Relaxed structures: Cmcm YSi(001) on P42/mnm GeO2(101)

2 cells of YSi(001) on 2 of GeO2(101), with [100] along [010]; the film is strained by +2.9% and −0.1% in the plane and −0.8% along its normal. The learned potential PET-MAD placed the film on the substrate, for up to three pairs of terminations. DFT then relaxed up to 6 Å on each side of the interface, with the rest of the substrate held and the rest of the film rigid, and the same atoms of each slab alone.

The interface (32 Ge, 64 O, 12 Si and 12 Y atoms), relaxed in r2SCAN+rVV10:
120
Lattice="4.3996 0 0 0 10.5116 0 0 0 43.2" pbc="T T F"
O 0.731 1.678 6.547
O 1.466 4.305 6.548
O 0.731 6.933 6.547
O 1.466 9.561 6.548
Ge 0.379 0.202 7.419
Ge 1.815 2.829 7.419
Ge 0.379 5.458 7.419
Ge 1.815 8.085 7.419
O 2.976 1.628 8.102
O 3.619 4.257 8.108
O 2.976 6.884 8.102
O 3.619 9.513 8.108
O 0.921 0.387 9.144
O 1.278 3.014 9.144
O 0.921 5.643 9.144
O 1.278 8.269 9.144
Ge 2.243 1.548 9.832
Ge 4.356 4.176 9.833
Ge 2.243 6.803 9.832
Ge 4.356 9.431 9.833
O 3.079 0.058 10.582
O 3.519 2.686 10.582
O 3.079 5.314 10.582
O 3.519 7.942 10.582
O 1.348 1.473 11.502
O 0.853 4.1 11.502
O 1.348 6.729 11.502
O 0.853 9.356 11.502
Ge 0 2.609 12.242
Ge 2.2 5.237 12.242
Ge 0 7.865 12.242
Ge 2.2 10.493 12.242
O 3.544 1.106 12.978
O 3.055 3.734 12.978
O 3.544 6.362 12.978
O 3.055 8.99 12.978
O 0.856 2.539 13.914
O 1.344 5.167 13.914
O 0.856 7.795 13.914
O 1.344 10.422 13.914
Ge 0 1.036 14.649
Ge 2.2 3.664 14.649
Ge 0 6.292 14.649
Ge 2.2 8.92 14.649
O 3.055 2.161 15.385
O 3.544 4.789 15.385
O 3.055 7.417 15.385
O 3.544 10.045 15.385
O 0.856 0.966 16.321
O 1.344 3.594 16.321
O 0.856 6.222 16.321
O 1.344 8.85 16.321
Ge 2.2 2.091 17.056
Ge 0 4.719 17.056
Ge 2.2 7.347 17.056
Ge 0 9.975 17.056
O 3.055 0.588 17.791
O 3.544 3.216 17.791
O 3.055 5.844 17.791
O 3.544 8.472 17.791
O 1.344 2.021 18.728
O 0.856 4.649 18.728
O 1.344 7.277 18.728
O 0.856 9.905 18.728
Ge 2.2 0.518 19.463
Ge 0 3.146 19.463
Ge 2.2 5.774 19.463
Ge 0 8.402 19.463
O 3.542 1.646 20.169
O 3.051 4.287 20.21
O 3.53 6.904 20.229
O 3.058 9.524 20.183
O 1.334 0.448 21.104
O 0.83 3.105 21.137
O 0.857 8.314 21.144
O 1.34 5.712 21.163
Ge 4.375 1.594 21.825
Ge 2.197 9.464 21.824
Ge 2.208 4.231 21.897
Ge 4.382 6.78 21.914
O 3.52 0.097 22.557
O 2.99 2.669 22.553
O 3.528 5.311 22.696
O 3.098 8.01 22.654
O 0.837 1.516 23.459
O 1.376 9.409 23.491
O 1.346 4.173 23.615
O 0.777 6.785 23.61
Ge 2.116 2.657 24.226
Ge 2.107 7.805 24.193
Ge 0.046 10.467 24.202
Ge 4.302 5.158 24.562
O 3.606 3.398 24.974
O 2.978 6.482 25.058
O 1.85 1.779 25.764
O 1.842 8.605 25.845
Y 4.094 1.82 26.642
Si 0.154 4.707 27.242
Y 2.314 6.763 27.152
Si 2.394 9.597 27.229
Si 2.151 1.006 28.939
Y 0.064 9.281 29.047
Y 2.284 3.991 29.078
Si 0.086 6.296 29.082
Y 0.039 1.758 30.905
Si 2.264 10.037 30.894
Si 0.069 4.711 30.959
Y 2.266 7.007 30.975
Si 2.259 1.113 32.829
Y 2.261 4.117 32.849
Si 0.059 6.368 32.829
Y 0.061 9.372 32.849
Y 0.06 1.815 34.767
Si 0.061 4.804 34.761
Y 2.26 7.071 34.767
Si 2.26 10.06 34.761
Y 2.259 4.208 36.634
Y 0.059 9.464 36.634
Si 2.26 0.979 36.684
Si 0.06 6.234 36.684

The strained slab of Cmcm YSi(001) alone (12 Si and 12 Y atoms), relaxed in r2SCAN+rVV10:
24
Lattice="4.3996 0 0 0 10.5116 0 0 0 23.04" pbc="T T F"
Y 0.007 1.715 6.745
Si 0.007 4.936 6.681
Y 2.207 6.971 6.745
Si 2.207 10.192 6.681
Si 2.207 1.08 8.624
Y 2.207 4.091 8.61
Si 0.007 6.336 8.624
Y 0.008 9.347 8.61
Y 0.007 1.79 10.55
Si 0.008 4.768 10.578
Y 2.207 7.046 10.551
Si 2.208 10.023 10.578
Si 2.206 1.125 12.455
Y 2.208 4.129 12.475
Si 0.006 6.381 12.455
Y 0.008 9.385 12.475
Y 0.007 1.828 14.393
Si 0.007 4.817 14.387
Y 2.207 7.083 14.393
Si 2.207 10.073 14.387
Si 2.207 0.991 16.31
Y 2.206 4.22 16.26
Si 0.007 6.247 16.31
Y 0.006 9.476 16.26
